Relaxed structures: Sc2O

The outermost plane of Sc on both faces of a (101) film of Sc2O was replaced by Ga, La or Lu. The film has 18 atoms in its cell. They relaxed, at the in-plane lattice that an earlier step gave it.

A (101) film of Sc2O, about 12 Å thick, relaxed in PBEsol:
18
Lattice="4.3493 0 0 -2.1746 5.264 0 0 0 23.7575" pbc="T T F"
Sc 0 2.539 6.552
O 0 4.384 7.442
Sc 2.175 4.487 7.573
Sc 2.175 1.165 8.32
O 0 1.3 8.335
Sc 0 3.301 9.354
Sc 0 0.549 10.449
O 0 2.574 11.406
Sc 2.175 2.708 11.429
Sc 0 4.612 12.328
O 2.175 4.746 12.351
Sc 0 1.508 13.308
Sc 2.175 4.02 14.403
O 0 0.756 15.423
Sc 2.175 0.891 15.438
Sc 0 2.833 16.185
O 2.175 2.937 16.316
Sc 2.175 4.782 17.206

A (101) film of Sc2O, about 12 Å thick, with Ga for the outermost Sc, relaxed in PBEsol:
18
Lattice="4.3493 0 0 -2.1746 5.264 0 0 0 23.6546" pbc="T T F"
Ga 0 2.183 6.464
Sc 2.175 4.536 7.29
O 0 4.74 7.642
Sc 2.175 1.398 8.111
O 0 1.206 8.486
Sc 0 3.362 9.174
Sc 0 0.56 10.429
O 0 2.567 11.3
Sc 2.175 2.758 11.373
Sc 0 4.563 12.282
O 2.175 4.754 12.355
Sc 0 1.496 13.226
Sc 2.175 3.959 14.48
O 0 0.85 15.169
Sc 2.175 0.659 15.544
O 2.175 2.581 16.012
Sc 0 2.785 16.364
Ga 2.175 5.137 17.19

A (101) film of Sc2O, about 12 Å thick, with La for the outermost Sc, relaxed in PBEsol:
18
Lattice="4.3493 0 0 -2.1746 5.264 0 0 0 23.6546" pbc="T T F"
La 0 2.592 6.028
O 0 4.447 7.5
Sc 2.175 4.551 7.512
Sc 2.175 1.186 8.283
O 0 1.292 8.296
Sc 0 3.284 9.264
Sc 0 0.553 10.415
O 0 2.575 11.345
Sc 2.175 2.714 11.38
Sc 0 4.606 12.275
O 2.175 4.745 12.31
Sc 0 1.503 13.239
Sc 2.175 4.037 14.391
O 0 0.765 15.359
Sc 2.175 0.871 15.372
Sc 0 2.77 16.143
O 2.175 2.874 16.155
La 2.175 4.729 17.627

A (101) film of Sc2O, about 12 Å thick, with Lu for the outermost Sc, relaxed in PBEsol:
18
Lattice="4.3493 0 0 -2.1746 5.264 0 0 0 23.6546" pbc="T T F"
Lu 0 2.505 6.319
O 0 4.367 7.415
Sc 2.175 4.502 7.521
Sc 2.175 1.142 8.297
O 0 1.304 8.279
Sc 0 3.294 9.295
Sc 0 0.547 10.404
O 0 2.578 11.354
Sc 2.175 2.706 11.382
Sc 0 4.615 12.272
O 2.175 4.743 12.301
Sc 0 1.509 13.25
Sc 2.175 4.026 14.359
O 0 0.753 15.376
Sc 2.175 0.914 15.358
Sc 0 2.818 16.134
O 2.175 2.953 16.239
Lu 2.175 4.816 17.335
